Relaxed structures: Immm Li2PdO2(011) on Pm-3m RbMnF3(111)

4 cells of Li2PdO2(011) on 2 of RbMnF3(111), with [100] along [1-10]; the film is strained by +4.0% and −0.6% in the plane and −2.1% along its normal. The learned potential PET-MAD placed the film on the substrate, for up to three pairs of terminations. DFT then relaxed up to 6 Å on each side of the interface, with the rest of the substrate held and the rest of the film rigid, and the same atoms of each slab alone.

The interface (48 F, 56 Li, 16 Mn, 56 O, 28 Pd and 16 Rb atoms), relaxed in r2SCAN+rVV10:
220
Lattice="-2.9699 5.144 0 -8.9097 -5.144 0 0 0 56" pbc="T T F"
F -7.803 -1.082 6.638
F -4.835 4.065 6.639
Mn -8.842 -1.675 7.98
Mn -2.902 -1.675 7.98
F -10.343 -2.542 8.742
F -4.404 -2.542 8.742
Rb -6.028 -0.048 8.655
Rb -0.089 -0.048 8.655
F -7.461 -2.648 9.029
F -8.994 0.01 9.025
F -3.054 0.01 9.025
F -4.492 2.496 9.029
Mn -5.958 -3.439 10.076
Mn -2.988 1.705 10.076
F -5.913 -1.708 11.164
F -7.404 0.877 11.162
F -1.464 0.877 11.162
F -2.943 3.436 11.164
Rb -8.922 -1.721 11.301
Rb -2.983 -1.722 11.301
F -10.405 0.849 11.27
F -4.465 0.849 11.27
Mn -5.94 0 12.337
Mn 0 0 12.337
F -8.91 -3.429 13.549
Rb -5.94 -3.429 13.549
F -10.395 -0.857 13.549
F -7.425 -0.857 13.549
F -4.455 -0.857 13.549
F -1.485 -0.857 13.549
F -5.94 1.715 13.549
Rb -2.97 1.715 13.549
Mn -8.91 -1.715 14.762
Mn -2.97 -1.715 14.762
F -7.425 -2.572 15.974
F -4.455 -2.572 15.974
F -8.91 0 15.974
Rb -5.94 0 15.974
F -2.97 0 15.974
Rb 0 0 15.974
F -4.455 2.572 15.974
F -1.485 2.572 15.974
Mn -5.94 -3.429 17.187
Mn -2.97 1.715 17.187
F -7.425 -4.287 18.399
Rb -8.91 -1.715 18.399
F -5.94 -1.715 18.399
Rb -2.97 -1.715 18.399
F -7.425 0.857 18.399
F -4.455 0.857 18.399
F -1.485 0.857 18.399
F -2.97 3.429 18.399
Mn -5.94 0 19.611
Mn 0 0 19.611
F -8.899 -3.414 20.789
Rb -5.962 -3.43 20.789
F -10.387 -0.861 20.788
F -4.436 -0.857 20.79
F -5.938 1.722 20.787
Rb -2.981 1.694 20.789
F -7.415 -0.844 20.854
F -4.439 4.287 20.854
Mn -8.929 -1.705 22.014
Mn -5.94 3.405 22.015
F -4.524 -2.577 23.114
F -1.521 2.51 23.114
F -9.037 0.039 23.243
F -4.482 2.439 23.242
F -7.521 -2.648 23.261
Rb -6.033 0.021 23.285
F -3.083 -0.05 23.263
Rb -2.995 5.048 23.283
Mn -5.952 -3.3 24.421
Mn -2.86 1.633 24.421
Rb -9.017 -1.657 25.51
F -6.013 -1.595 25.486
F -1.412 0.726 25.485
Rb -5.94 3.3 25.511
F -7.577 0.988 25.572
F -2.927 3.222 25.575
Li -6.498 -1.281 27.31
Li -1.371 0.129 27.306
Li -8.061 1.23 27.385
Li -2.949 2.662 27.385
O -6.849 -3.156 27.885
O -3.17 0.758 27.885
O -8.316 -0.593 27.953
O -4.655 3.35 27.953
Pd -10.224 0.044 28.342
Pd -5.057 1.38 28.342
Pd -8.718 -2.53 28.428
Pd -3.563 -1.173 28.431
O -9.157 -4.482 28.785
O -10.643 -1.906 28.791
O -5.472 -0.577 28.787
O -6.954 1.992 28.793
Li -5.803 -2.523 29.367
Li -7.264 0.047 29.389
Li -2.098 1.348 29.366
Li -3.573 3.942 29.388
Li -8.875 -4.294 30.694
Li -10.36 -1.719 30.691
Li -5.167 -0.428 30.695
Li -6.65 2.142 30.691
O -5.526 -2.353 31.253
O -7.008 0.219 31.264
O -1.812 1.502 31.252
O -3.295 4.076 31.263
Pd -7.415 -1.732 31.723
Pd -2.218 -0.446 31.722
Pd -8.9 0.841 31.724
Pd -3.702 2.126 31.724
O -7.82 -3.68 32.183
O -9.305 -1.108 32.183
O -4.107 0.178 32.183
O -5.592 2.75 32.183
Li -9.681 -3.04 32.735
Li -4.483 -1.754 32.735
Li -11.166 -0.468 32.735
Li -5.968 0.818 32.735
Li -7.591 -3.541 34.075
Li -9.076 -0.969 34.075
Li -3.878 0.317 34.075
Li -5.363 2.889 34.075
O -9.449 -2.905 34.629
O -4.252 -1.619 34.629
O -10.934 -0.333 34.629
O -5.737 0.953 34.629
Pd -6.145 -0.999 35.097
Pd -0.948 0.287 35.097
Pd -7.63 1.573 35.097
Pd -2.433 2.859 35.097
O -6.551 -2.948 35.568
O -8.036 -0.376 35.568
O -2.839 0.91 35.568
O -4.324 3.482 35.568
Li -8.412 -2.308 36.12
Li -3.215 -1.022 36.12
Li -9.897 0.264 36.12
Li -4.7 1.55 36.12
Li -6.322 -2.809 37.46
Li -7.807 -0.237 37.46
Li -2.61 1.049 37.46
Li -4.095 3.621 37.46
O -8.181 -2.172 38.014
O -2.983 -0.886 38.014
O -9.666 0.399 38.014
O -4.468 1.685 38.014
Pd -8.589 -4.124 38.482
Pd -10.074 -1.552 38.482
Pd -4.877 -0.266 38.482
Pd -6.362 2.306 38.482
O -5.282 -2.215 38.953
O -6.767 0.357 38.953
O -1.57 1.643 38.953
O -3.055 4.215 38.953
Li -7.143 -1.575 39.505
Li -1.946 -0.289 39.505
Li -8.628 0.997 39.505
Li -3.431 2.283 39.505
Li -5.053 -2.076 40.845
Li -6.538 0.496 40.845
Li -1.341 1.782 40.845
Li -2.826 4.354 40.845
O -6.912 -1.44 41.399
O -1.715 -0.154 41.399
O -8.397 1.132 41.399
O -3.2 2.418 41.399
Pd -7.321 -3.392 41.868
Pd -8.805 -0.82 41.868
Pd -3.608 0.466 41.868
Pd -5.093 3.038 41.868
O -9.211 -2.769 42.338
O -4.014 -1.483 42.338
O -10.696 -0.197 42.338
O -5.499 1.089 42.338
Li -5.875 -0.843 42.89
Li -0.677 0.443 42.89
Li -7.36 1.729 42.89
Li -2.162 3.015 42.89
Li -8.982 -2.63 44.23
Li -3.785 -1.344 44.23
Li -10.467 -0.058 44.23
Li -5.27 1.228 44.23
O -5.643 -0.708 44.784
O -0.446 0.578 44.784
O -7.128 1.864 44.784
O -1.931 3.151 44.784
Pd -6.052 -2.659 45.218
Pd -7.537 -0.087 45.218
Pd -2.34 1.199 45.218
Pd -3.825 3.771 45.218
O -7.94 -2.033 45.678
O -2.743 -0.747 45.678
O -9.425 0.539 45.678
O -4.228 1.825 45.678
Li -8.292 -3.954 46.279
Li -9.777 -1.382 46.279
Li -4.58 -0.096 46.279
Li -6.065 2.476 46.279
Li -7.595 -1.838 47.529
Li -2.398 -0.552 47.529
Li -9.08 0.734 47.529
Li -3.883 2.02 47.529
O -7.92 -3.738 48.178
O -9.405 -1.166 48.178
O -4.207 0.12 48.178
O -5.692 2.692 48.178
Pd -9.82 -3.121 48.607
Pd -4.623 -1.835 48.607
Pd -11.305 -0.549 48.607
Pd -6.107 0.737 48.607
O -6.532 -1.223 49.018
O -1.335 0.063 49.018
O -8.017 1.349 49.018
O -2.82 2.635 49.018
Li -6.724 -3.05 49.492
Li -8.209 -0.478 49.492
Li -3.011 0.808 49.492
Li -4.496 3.38 49.492

The strained slab of Immm Li2PdO2(011) alone (56 Li, 56 O and 28 Pd atoms), relaxed in r2SCAN+rVV10:
140
Lattice="-2.9699 5.144 0 -8.9097 -5.144 0 0 0 35.84" pbc="T T F"
Li -6.712 -1.333 6.892
Li -1.515 -0.047 6.892
Li -8.197 1.239 6.892
Li -2.999 2.525 6.892
O -6.909 -3.161 7.362
O -8.394 -0.589 7.362
O -3.197 0.697 7.362
O -4.681 3.269 7.362
Pd -8.816 -2.548 7.774
Pd -3.618 -1.262 7.773
Pd -10.301 0.025 7.774
Pd -5.103 1.311 7.774
O -9.232 -4.502 8.209
O -10.716 -1.93 8.208
O -5.519 -0.644 8.208
O -7.004 1.928 8.208
Li -5.841 -2.547 8.846
Li -7.326 0.025 8.846
Li -2.129 1.312 8.846
Li -3.614 3.884 8.846
Li -8.867 -4.292 10.113
Li -10.352 -1.719 10.112
Li -5.155 -0.434 10.112
Li -6.639 2.138 10.112
O -5.515 -2.355 10.708
O -6.999 0.217 10.708
O -1.802 1.503 10.708
O -3.287 4.075 10.708
Pd -7.404 -1.731 11.174
Pd -2.207 -0.445 11.174
Pd -8.889 0.841 11.174
Pd -3.692 2.127 11.174
O -7.81 -3.68 11.621
O -9.295 -1.108 11.621
O -4.098 0.178 11.621
O -5.583 2.75 11.621
Li -9.671 -3.04 12.173
Li -4.474 -1.754 12.173
Li -11.156 -0.468 12.173
Li -5.959 0.818 12.173
Li -7.581 -3.541 13.513
Li -9.066 -0.969 13.513
Li -3.869 0.317 13.513
Li -5.354 2.889 13.513
O -9.44 -2.905 14.066
O -4.243 -1.619 14.066
O -10.925 -0.333 14.066
O -5.728 0.953 14.066
Pd -6.136 -0.998 14.535
Pd -0.939 0.288 14.535
Pd -7.621 1.574 14.535
Pd -2.424 2.86 14.535
O -6.542 -2.947 15.006
O -8.027 -0.376 15.006
O -2.829 0.91 15.006
O -4.314 3.482 15.006
Li -8.403 -2.307 15.558
Li -3.205 -1.021 15.558
Li -9.888 0.265 15.558
Li -4.69 1.551 15.558
Li -6.313 -2.808 16.898
Li -7.798 -0.236 16.898
Li -2.6 1.05 16.898
Li -4.085 3.622 16.898
O -8.171 -2.172 17.451
O -2.974 -0.886 17.451
O -9.656 0.4 17.451
O -4.459 1.686 17.451
Pd -8.58 -4.124 17.92
Pd -10.065 -1.552 17.92
Pd -4.867 -0.266 17.92
Pd -6.352 2.306 17.92
O -5.273 -2.215 18.391
O -6.758 0.357 18.391
O -1.561 1.643 18.391
O -3.046 4.215 18.391
Li -7.134 -1.575 18.943
Li -1.937 -0.289 18.943
Li -8.619 0.997 18.943
Li -3.422 2.283 18.943
Li -5.044 -2.076 20.283
Li -6.529 0.496 20.283
Li -1.332 1.782 20.283
Li -2.817 4.354 20.283
O -6.903 -1.44 20.837
O -1.705 -0.154 20.837
O -8.388 1.132 20.837
O -3.19 2.418 20.837
Pd -7.311 -3.391 21.305
Pd -8.796 -0.819 21.305
Pd -3.599 0.467 21.305
Pd -5.084 3.039 21.305
O -9.202 -2.769 21.776
O -4.004 -1.483 21.776
O -10.687 -0.197 21.776
O -5.489 1.089 21.776
Li -5.865 -0.842 22.328
Li -0.668 0.444 22.328
Li -7.35 1.73 22.328
Li -2.153 3.016 22.328
Li -8.973 -2.629 23.668
Li -3.775 -1.343 23.668
Li -10.458 -0.057 23.668
Li -5.26 1.229 23.668
O -5.634 -0.707 24.222
O -0.437 0.579 24.222
O -7.119 1.865 24.222
O -1.922 3.151 24.222
Pd -6.043 -2.658 24.655
Pd -7.528 -0.086 24.655
Pd -2.33 1.2 24.655
Pd -3.815 3.772 24.655
O -7.931 -2.033 25.116
O -2.734 -0.747 25.116
O -9.416 0.539 25.116
O -4.218 1.825 25.116
Li -8.283 -3.954 25.716
Li -9.768 -1.382 25.716
Li -4.57 -0.096 25.716
Li -6.055 2.476 25.716
Li -7.586 -1.838 26.966
Li -2.388 -0.552 26.966
Li -9.071 0.734 26.966
Li -3.873 2.02 26.966
O -7.91 -3.737 27.616
O -9.395 -1.166 27.616
O -4.198 0.12 27.616
O -5.683 2.692 27.616
Pd -9.81 -3.12 28.044
Pd -4.613 -1.834 28.044
Pd -11.296 -0.548 28.044
Pd -6.098 0.738 28.044
O -6.522 -1.223 28.456
O -1.325 0.063 28.456
O -8.007 1.349 28.456
O -2.81 2.635 28.456
Li -6.714 -3.05 28.93
Li -8.199 -0.478 28.93
Li -3.002 0.808 28.93
Li -4.487 3.38 28.93

The interface (48 F, 56 Li, 16 Mn, 56 O, 28 Pd and 16 Rb atoms), relaxed in r2SCAN+rVV10:
220
Lattice="-2.9699 5.144 0 -8.9097 -5.144 0 0 0 56" pbc="T T F"
Rb -5.96 -0.015 7.347
Rb -2.988 5.132 7.347
F -7.213 -2.533 7.512
F -8.765 0.173 7.504
F -2.83 0.165 7.506
F -4.229 2.615 7.508
Mn -6.054 -3.495 8.678
Mn -3.08 1.646 8.677
Rb -8.848 -1.678 9.628
Rb -5.876 3.464 9.626
F -5.827 -1.702 9.716
F -7.356 0.95 9.715
F -1.417 0.952 9.714
F -2.858 3.442 9.72
F -10.439 0.829 9.824
F -4.501 0.829 9.822
Mn -5.946 -0.003 10.93
Mn -0.006 -0.004 10.931
F -7.423 -0.858 12.02
F -1.485 -0.857 12.02
F -8.908 -3.42 12.077
Rb -5.922 -3.419 12.107
F -10.384 -0.86 12.077
F -4.445 -0.86 12.075
F -5.938 1.724 12.076
Rb -2.952 1.725 12.106
Mn -8.91 -1.715 13.189
Mn -2.97 -1.715 13.189
F -7.425 -2.572 14.401
F -4.455 -2.572 14.401
F -8.91 0 14.401
Rb -5.94 0 14.401
F -2.97 0 14.401
Rb 0 0 14.401
F -4.455 2.572 14.401
F -1.485 2.572 14.401
Mn -5.94 -3.429 15.614
Mn -2.97 1.715 15.614
F -7.425 -4.287 16.826
Rb -8.91 -1.715 16.826
F -5.94 -1.715 16.826
Rb -2.97 -1.715 16.826
F -7.425 0.857 16.826
F -4.455 0.857 16.826
F -1.485 0.857 16.826
F -2.97 3.429 16.826
Mn -5.94 0 18.039
Mn 0 0 18.039
F -8.91 -3.429 19.251
Rb -5.94 -3.429 19.251
F -10.395 -0.857 19.251
F -7.425 -0.857 19.251
F -4.455 -0.857 19.251
F -1.485 -0.857 19.251
F -5.94 1.715 19.251
Rb -2.97 1.715 19.251
Mn -8.921 -1.7 20.472
Mn -5.932 3.411 20.472
Rb -5.949 0.006 21.619
F -7.464 2.519 21.591
F -1.55 2.563 21.591
Rb -2.969 5.132 21.618
F -7.458 -2.576 21.74
F -2.99 -0.028 21.739
F -8.985 0.055 21.708
F -4.444 2.478 21.706
Mn -5.949 -3.367 23.01
Mn -2.92 1.673 23.01
Rb -9.051 -1.661 23.855
F -5.656 -1.51 23.91
F -1.165 0.997 23.912
Rb -5.961 3.279 23.852
F -7.302 0.891 24.014
F -2.878 3.517 24.012
F -4.187 0.872 24.547
F -7.275 -4.063 24.552
Mn -5.982 0.015 25.354
Mn -2.975 5.097 25.354
F -7.454 -1.348 25.789
F -1.919 -0.648 25.791
Li -7.274 -3.068 26.542
Li -3.319 0.363 26.55
Li -8.806 -0.87 26.89
Li -5.145 3.081 26.889
O -10.67 -0.164 27.155
O -5.465 1.112 27.156
O -9.157 -2.746 27.369
O -3.975 -1.431 27.371
Pd -7.346 1.757 27.772
Pd -2.141 3.03 27.771
Pd -5.807 -0.793 27.925
Pd -0.609 0.493 27.926
O -6.243 -2.753 28.292
O -7.738 -0.175 28.321
O -2.526 1.096 28.294
O -4.01 3.656 28.321
Li -8.09 -2.143 28.835
Li -2.919 -0.809 28.836
Li -9.631 0.492 28.766
Li -4.379 1.685 28.767
Li -6.019 -2.647 30.183
Li -7.535 -0.053 30.186
Li -2.321 1.235 30.184
Li -3.802 3.77 30.186
O -7.875 -1.989 30.723
O -2.679 -0.701 30.724
O -9.37 0.585 30.702
O -4.168 1.862 30.703
Pd -8.286 -3.939 31.179
Pd -9.769 -1.365 31.181
Pd -4.573 -0.082 31.179
Pd -6.055 2.491 31.181
O -4.976 -2.029 31.651
O -6.461 0.543 31.651
O -1.264 1.829 31.651
O -2.748 4.402 31.651
Li -6.837 -1.388 32.203
Li -1.639 -0.102 32.203
Li -8.322 1.184 32.203
Li -3.124 2.47 32.203
Li -9.944 -3.175 33.543
Li -4.747 -1.889 33.543
Li -11.429 -0.603 33.543
Li -6.232 0.683 33.543
O -6.606 -1.253 34.097
O -1.408 0.033 34.097
O -8.09 1.319 34.097
O -2.893 2.605 34.097
Pd -7.014 -3.205 34.566
Pd -8.499 -0.633 34.566
Pd -3.302 0.653 34.566
Pd -4.786 3.225 34.566
O -8.905 -2.582 35.036
O -3.707 -1.296 35.036
O -10.389 -0.01 35.036
O -5.192 1.276 35.036
Li -5.568 -0.656 35.588
Li -0.371 0.63 35.588
Li -7.053 1.916 35.588
Li -1.856 3.202 35.588
Li -8.676 -2.443 36.928
Li -3.478 -1.157 36.928
Li -10.161 0.129 36.928
Li -4.963 1.415 36.928
O -9.049 -4.379 37.482
O -10.534 -1.807 37.482
O -5.337 -0.521 37.482
O -6.822 2.051 37.482
Pd -5.745 -2.472 37.951
Pd -7.23 0.1 37.951
Pd -2.033 1.386 37.951
Pd -3.518 3.958 37.951
O -7.636 -1.85 38.421
O -2.439 -0.564 38.421
O -9.121 0.722 38.421
O -3.924 2.008 38.421
Li -8.012 -3.781 38.973
Li -9.497 -1.209 38.973
Li -4.3 0.077 38.973
Li -5.785 2.649 38.973
Li -7.407 -1.71 40.313
Li -2.21 -0.424 40.313
Li -8.892 0.862 40.313
Li -3.695 2.148 40.313
O -7.781 -3.646 40.867
O -9.266 -1.074 40.867
O -4.068 0.212 40.867
O -5.553 2.784 40.867
Pd -9.674 -3.026 41.336
Pd -4.477 -1.74 41.336
Pd -11.159 -0.454 41.336
Pd -5.962 0.832 41.336
O -6.367 -1.117 41.806
O -1.17 0.169 41.806
O -7.852 1.455 41.806
O -2.655 2.741 41.806
Li -6.743 -3.049 42.358
Li -8.228 -0.477 42.358
Li -3.031 0.809 42.358
Li -4.516 3.381 42.358
Li -6.138 -0.978 43.699
Li -0.941 0.308 43.699
Li -7.623 1.594 43.699
Li -2.426 2.88 43.699
O -6.512 -2.914 44.252
O -7.997 -0.342 44.252
O -2.8 0.944 44.252
O -4.285 3.516 44.252
Pd -8.406 -2.293 44.686
Pd -3.208 -1.007 44.686
Pd -9.891 0.279 44.686
Pd -4.693 1.565 44.686
O -8.809 -4.239 45.146
O -10.294 -1.667 45.146
O -5.096 -0.381 45.146
O -6.581 2.191 45.146
Li -5.448 -2.303 45.747
Li -6.933 0.269 45.747
Li -1.736 1.555 45.747
Li -3.221 4.127 45.747
Li -8.464 -4.044 46.997
Li -9.948 -1.472 46.997
Li -4.751 -0.186 46.997
Li -6.236 2.386 46.997
O -5.076 -2.086 47.646
O -6.561 0.486 47.646
O -1.363 1.772 47.646
O -2.848 4.344 47.646
Pd -6.976 -1.469 48.075
Pd -1.779 -0.183 48.075
Pd -8.461 1.103 48.075
Pd -3.264 2.389 48.075
O -7.4 -3.429 48.486
O -8.885 -0.857 48.486
O -3.688 0.429 48.486
O -5.173 3.001 48.486
Li -9.077 -2.684 48.96
Li -3.88 -1.398 48.96
Li -10.562 -0.112 48.96
Li -5.365 1.174 48.96
